Relaxed point defects in BiZrO4 (P-1)

Each is one defect in a periodic cell, named by the atoms that it adds and removes. Nearby atoms may have rearranged, and its site needn't be the most stable one. Unless it was free, the lattice is the bulk crystal's, which may come from another functional.

Pb in place of one Bi atom (Bi11O48PbZr12, charge +1), loosely relaxed in r2SCAN:
72
Lattice="-5.3688 0.9882 -7.7932 5.8955 -7.8195 -0.0565 -4.8449 -8.4919 7.3904" pbc="T T T"
Bi -4.125 -0.159 -6.683
O 0.264 -6.193 -6.43
O -2.993 -2.379 -6.435
Zr -6.658 -2.07 -5.363
O -0.426 -3.876 -5.213
O -1.831 -7.931 -5.142
Zr -1.189 -5.956 -4.897
O -4.987 -0.939 -4.742
O -2.866 -4.694 -4.641
O -1.632 -10.015 -3.526
O -2.168 -2.322 -3.403
Zr -3.172 -8.524 -3.293
O 0.146 -5.842 -3.316
O -5.263 -5.681 -3.323
Zr -3.674 -0.794 -3.125
O -2.501 -6.587 -2.961
O 2.884 -6.644 -2.909
O -4.098 -10.53 -2.71
Zr -3.564 -4.551 -2.742
Zr 1.74 -4.804 -2.555
O -4.621 -2.808 -2.615
O -4.8 -8.168 -1.917
O 0.619 -8.293 -1.831
O -1.34 -11.998 -1.659
Bi -5.907 -10.026 -1.712
Bi -0.483 -10.118 -1.616
Bi -6.2 -6.428 -1.457
O -1.857 -4.317 -1.525
Bi -0.993 -2.429 -1.502
O -2.071 -8.784 -1.28
O -7.469 -8.691 -1.308
Bi -0.913 -6.577 -1.294
O -3.718 -13.07 -1.162
O 3.328 -8.891 -1.229
O -4.382 -5.165 -0.888
O 0.926 -5.217 -0.732
O -5.105 -10.387 0.212
O 0.114 -10.215 0.369
O -0.408 -2.473 0.526
Pb -3.734 -12.551 0.795
Bi -3.354 -8.818 0.772
O -2.217 -6.584 0.767
Bi 1.909 -8.907 0.928
O 3.125 -6.617 0.868
O -2.43 -10.953 1.063
Bi -3.773 -5.229 1.091
O -2.923 -3.329 1.169
O -4.983 -7.047 1.258
Bi 1.559 -5.297 1.257
O 0.458 -7.155 1.441
O -2.236 -13.734 1.93
O 0.401 -12.537 2.092
Zr -6.126 -10.482 2.141
Zr -0.728 -10.805 2.249
O -0.23 -4.805 2.269
O -7.167 -8.646 2.406
O -1.797 -8.773 2.451
O -4.444 -9.48 2.802
Zr -6.327 -6.752 2.795
Zr -1.138 -6.843 2.788
O 0.945 -9.689 2.887
O -1.855 -12.799 3.024
O -2.701 -5.42 2.999
O -1.499 -10.684 4.17
O 0.775 -14.408 4.263
Zr -3.121 -9.378 4.384
O -2.415 -7.453 4.645
Zr 2.381 -13.213 4.854
O -4.028 -11.443 4.886
O -4.735 -9.099 5.748
O -1.347 -12.917 5.965
Bi -0.31 -15.207 6.282

Pb in place of one Bi atom (Bi27O112PbZr28, charge -1), relaxed in r2SCAN:
168
Lattice="5.8946 -8.7025 7.6213 10.7404 0.6724 -7.4469 10.2127 6.6207 8.0805" pbc="T T T"
O 10.625 1.212 -5.812
O 11.157 -1.274 -4.365
O 14.033 -2.524 -3.023
Zr 7.073 -1.008 -2.885
Zr 12.447 -1.122 -2.771
O 10.328 1.74 -2.848
O 15.688 1.64 -2.728
O 7.709 0.942 -2.569
O 13.074 0.837 -2.463
O 11.523 -3.133 -2.221
Zr 11.989 2.792 -2.213
O 16.36 4.478 -1.936
O 5.442 -0.662 -1.538
O 10.82 -0.774 -1.43
O 16.183 -0.875 -1.325
O 14.238 -4.611 -1.173
Bi 9.713 -2.602 -1.239
Bi 15.086 -2.709 -1.12
O 13.709 3.109 -0.997
O 8.121 -1.279 -0.885
Bi 9.336 0.973 -0.873
O 13.494 -1.388 -0.766
Bi 14.694 0.868 -0.754
O 11.186 2.239 -0.31
O 16.548 2.133 -0.189
O 4.928 -2.543 0.645
O 10.301 -2.655 0.76
O 15.686 -2.771 0.873
Bi 1.398 -1.112 1.106
O 2.632 1.019 1.132
O 15.145 4.956 1.051
O 13.876 -6.857 1.158
Bi 6.785 -1.278 1.201
O 8.002 0.967 1.224
O 20.507 4.852 1.163
Bi 12.162 -1.389 1.324
O 13.362 0.861 1.34
Bi 17.546 -1.512 1.44
Bi 12.291 -5.533 1.524
O 7.766 -3.524 1.459
O 18.737 0.768 1.458
Pb 17.663 -5.599 1.614
O 13.139 -3.629 1.581
Bi 6.409 2.288 1.571
Bi 17.004 6.231 1.612
O 18.526 -3.666 1.704
Bi 11.77 2.185 1.685
O 5.316 0.455 1.78
Bi 17.134 2.077 1.812
O 12.611 4.089 1.751
O 10.669 0.352 1.893
O 17.975 3.98 1.867
O 16.029 0.256 2.015
O 10.476 -5.003 2.501
Zr 4.125 -3.098 2.521
Zr 9.501 -3.207 2.637
O 15.813 -5.112 2.652
O 9.962 2.711 2.678
Zr 14.887 -3.33 2.754
O 3.026 -1.164 2.82
O 15.323 2.614 2.799
Zr 20.222 -3.443 2.868
O 8.401 -1.258 2.918
O 20.692 2.51 2.913
Zr 14.348 4.408 2.929
O 13.762 -1.357 3.04
Zr 19.718 4.311 3.039
Zr 14.952 -7.109 3.15
Zr 3.661 0.807 3.096
O 5.793 -2.059 3.181
O 19.145 -1.454 3.165
Zr 9.04 0.699 3.228
O 7.971 -5.62 3.305
O 11.159 -2.167 3.302
Zr 14.404 0.595 3.345
O 18.603 6.243 3.328
O 13.315 -5.744 3.426
O 16.534 -2.265 3.423
Zr 19.772 0.497 3.464
O 7.456 2.099 3.483
O 18.787 -5.787 3.569
O 12.811 1.99 3.598
O 15.998 5.452 3.596
O 18.179 1.885 3.72
O 8.662 -3.292 4.535
O 14.029 -3.401 4.648
O 10.833 -6.853 4.658
O 8.132 4.421 4.706
O 19.405 -3.475 4.779
Zr 7.071 -1.897 4.786
O 10.316 0.86 4.834
O 13.498 4.314 4.823
O 8.227 -7.652 4.924
Zr 12.444 -2.003 4.905
O 18.871 4.209 4.939
Zr 17.81 -2.098 5.026
O 15.68 0.76 4.955
Zr 23.175 -2.211 5.133
O 7.706 0.06 5.097
O 21.051 0.655 5.069
Zr 11.913 5.716 5.078
Zr 7.111 -5.712 5.211
O 13.072 -0.043 5.221
Zr 12.489 -5.825 5.32
O 6.149 -3.903 5.332
O 18.439 -0.141 5.343
O 23.804 -0.254 5.436
Zr 6.598 2.01 5.374
O 11.52 -4.017 5.454
Zr 11.971 1.906 5.496
O 16.894 -4.116 5.572
Zr 17.336 1.803 5.615
O 10.988 3.7 5.626
Zr 22.714 1.688 5.728
O 16.358 3.6 5.747
O 10.814 -1.657 6.244
O 8.859 -5.387 6.392
Bi 9.712 -3.489 6.445
O 16.18 -1.759 6.367
O 14.234 -5.497 6.499
O 21.552 -1.863 6.481
Bi 15.079 -3.596 6.552
O 8.339 2.323 6.554
Bi 9.179 4.229 6.616
Bi 9.819 -7.629 6.675
Bi 20.448 -3.693 6.676
O 13.705 2.228 6.676
Bi 14.547 4.133 6.73
O 8.119 -2.164 6.793
Bi 9.317 0.083 6.816
O 19.075 2.119 6.794
O 13.488 -2.271 6.907
Bi 14.685 -0.024 6.935
O 6.329 -6.277 7.031
O 18.857 -2.367 7.037
O 24.216 -2.489 7.141
Bi 20.059 -0.125 7.052
O 12.955 5.459 7.076
O 11.694 -6.369 7.203
Bi 25.45 -0.221 7.17
O 11.171 1.354 7.372
O 16.539 1.252 7.493
O 21.912 1.149 7.608
O 10.314 -3.549 8.438
O 15.671 -3.648 8.55
Bi 12.142 -2.277 9.005
O 13.351 -0.019 9.016
Bi 17.52 -2.372 9.111
O 18.719 -0.131 9.128
O 13.147 -4.512 9.248
Bi 11.76 1.307 9.372
O 12.613 3.197 9.424
Bi 17.13 1.195 9.49
O 10.66 -0.525 9.569
O 16.022 -0.635 9.67
O 21.39 -0.739 9.791
O 10.503 -5.887 10.173
Zr 14.876 -4.195 10.434
O 15.319 1.726 10.468
O 13.771 -2.251 10.711
O 19.135 -2.351 10.829
O 11.159 -3.048 10.975
Zr 14.393 -0.29 11.016
O 16.529 -3.151 11.094
Zr 19.769 -0.393 11.14
O 12.811 1.111 11.278
O 15.674 -0.133 12.604
O 16.179 -2.642 14.036
